Relaxed structures: P-3m1 TiSe2(0001) on Im-3m Ta(111)

7 cells of TiSe2(0001) on 4 of Ta(111), with [1-540] along [10-1]; the film is strained by −0.7% and −0.7% in the plane and +1.1% along its normal. The learned potential PET-MAD placed the film on the substrate, for up to three pairs of terminations. DFT then relaxed up to 6 Å on each side of the interface, with the rest of the substrate held and the rest of the film rigid, and the same atoms of each slab alone.

The interface (28 Se, 52 Ta and 14 Ti atoms), relaxed in r2SCAN+rVV10:
94
Lattice="9.3169 0 0 -4.6585 8.0687 0 0 0 35.84" pbc="T T F"
Ta 0.004 0.003 7.099
Ta 4.663 0.003 7.099
Ta -2.325 4.038 7.099
Ta 2.334 4.038 7.099
Ta 2.335 1.345 7.841
Ta 6.994 1.345 7.841
Ta 0.006 5.379 7.841
Ta 4.665 5.379 7.841
Ta 0.008 2.689 8.585
Ta 4.666 2.689 8.585
Ta -2.321 6.723 8.585
Ta 2.337 6.723 8.585
Ta 0.004 0.003 9.696
Ta 4.662 0.003 9.696
Ta -2.325 4.037 9.696
Ta 2.333 4.037 9.696
Ta 2.332 1.346 10.596
Ta 6.99 1.346 10.596
Ta 0.002 5.38 10.596
Ta 4.661 5.38 10.596
Ta 0.001 2.69 11.557
Ta 4.66 2.69 11.557
Ta -2.328 6.725 11.557
Ta 2.33 6.725 11.557
Ta 0 0 12.512
Ta 4.659 0 12.512
Ta -2.329 4.034 12.512
Ta 2.329 4.034 12.512
Ta 2.308 1.375 13.432
Ta 0.001 5.378 13.432
Ta 4.616 5.367 13.441
Ta 6.966 1.359 13.463
Ta -2.351 6.727 14.234
Ta 0.003 2.685 14.436
Ta 4.64 2.726 14.439
Ta 2.276 6.726 14.439
Ta 4.629 0.07 15.335
Ta -2.298 4.027 15.33
Ta 4.599 8.04 15.326
Ta 2.314 4.047 15.399
Ta 2.238 1.411 16.309
Ta 6.969 1.359 16.344
Ta 4.618 5.316 16.32
Ta 0.055 5.424 16.298
Ta -2.348 6.743 16.901
Ta -0.023 2.585 17.381
Ta 4.739 2.766 17.383
Ta 2.194 6.792 17.4
Ta 4.255 0.143 18.011
Ta -2.047 4.325 18.014
Ta 4.715 7.69 18.005
Ta 2.308 4.038 18.171
Se 3.046 1.98 19.528
Se 0.159 4.447 19.522
Se 3.749 5.704 19.513
Se -2.343 6.74 19.524
Se -0.461 1.256 19.821
Se 6.126 3.041 19.828
Se 1.29 7.854 19.82
Ti 3.696 0.188 21.244
Ti 1.135 2.556 21.212
Ti 4.197 3.768 21.212
Ti -1.718 4.77 21.238
Ti 1.625 5.802 21.185
Ti 4.959 7.183 21.231
Ti 6.973 1.364 21.605
Se 1.694 0.593 22.728
Se 5.616 5.246 22.716
Se -0.361 6.313 22.715
Se 4.886 1.778 22.816
Se -0.928 2.955 22.814
Se 2.318 4.052 22.814
Se 2.99 7.41 22.806
Se -0.35 0.978 25.822
Se 2.977 2.13 25.822
Se 6.305 3.283 25.822
Se 0.315 4.436 25.822
Se 3.643 5.588 25.822
Se -2.346 6.741 25.822
Se 0.981 7.894 25.822
Ti 3.64 0.196 27.352
Ti 6.968 1.349 27.352
Ti 0.978 2.502 27.352
Ti 4.306 3.654 27.352
Ti -1.684 4.807 27.352
Ti 1.644 5.96 27.352
Ti 4.971 7.112 27.352
Se 1.647 0.592 28.88
Se 4.975 1.744 28.88
Se -1.015 2.897 28.88
Se 2.313 4.05 28.88
Se 5.64 5.202 28.88
Se -0.349 6.355 28.88
Se 2.978 7.508 28.88

The strained slab of P-3m1 TiSe2(0001) alone (28 Se and 14 Ti atoms), relaxed in r2SCAN+rVV10:
42
Lattice="9.3169 0 0 -4.6585 8.0687 0 0 0 22.4" pbc="T T F"
Se -0.337 0.959 6.545
Se 2.99 2.112 6.545
Se 6.318 3.264 6.545
Se 0.328 4.417 6.545
Se 3.656 5.57 6.545
Se -2.333 6.722 6.545
Se 0.994 7.875 6.546
Ti 3.664 0.189 8.077
Ti 6.991 1.342 8.077
Ti 1.003 2.495 8.076
Ti 4.33 3.648 8.075
Ti -1.659 4.8 8.076
Ti 1.668 5.953 8.078
Ti 4.995 7.105 8.076
Se 1.664 0.58 9.603
Se 4.991 1.733 9.603
Se -0.998 2.885 9.603
Se 2.329 4.037 9.603
Se 5.657 5.19 9.603
Se -0.333 6.343 9.603
Se 2.995 7.496 9.603
Se -0.332 0.962 12.669
Se 2.996 2.114 12.669
Se 6.323 3.267 12.669
Se 0.334 4.42 12.669
Se 3.661 5.572 12.669
Se -2.328 6.725 12.669
Se 0.999 7.878 12.669
Ti 3.659 0.18 14.199
Ti 6.986 1.333 14.199
Ti 0.997 2.486 14.199
Ti 4.324 3.638 14.199
Ti -1.665 4.791 14.199
Ti 1.662 5.944 14.199
Ti 4.99 7.096 14.199
Se 1.666 0.576 15.727
Se 4.993 1.728 15.727
Se -0.996 2.881 15.727
Se 2.331 4.034 15.727
Se 5.659 5.187 15.727
Se -0.331 6.339 15.727
Se 2.997 7.492 15.727
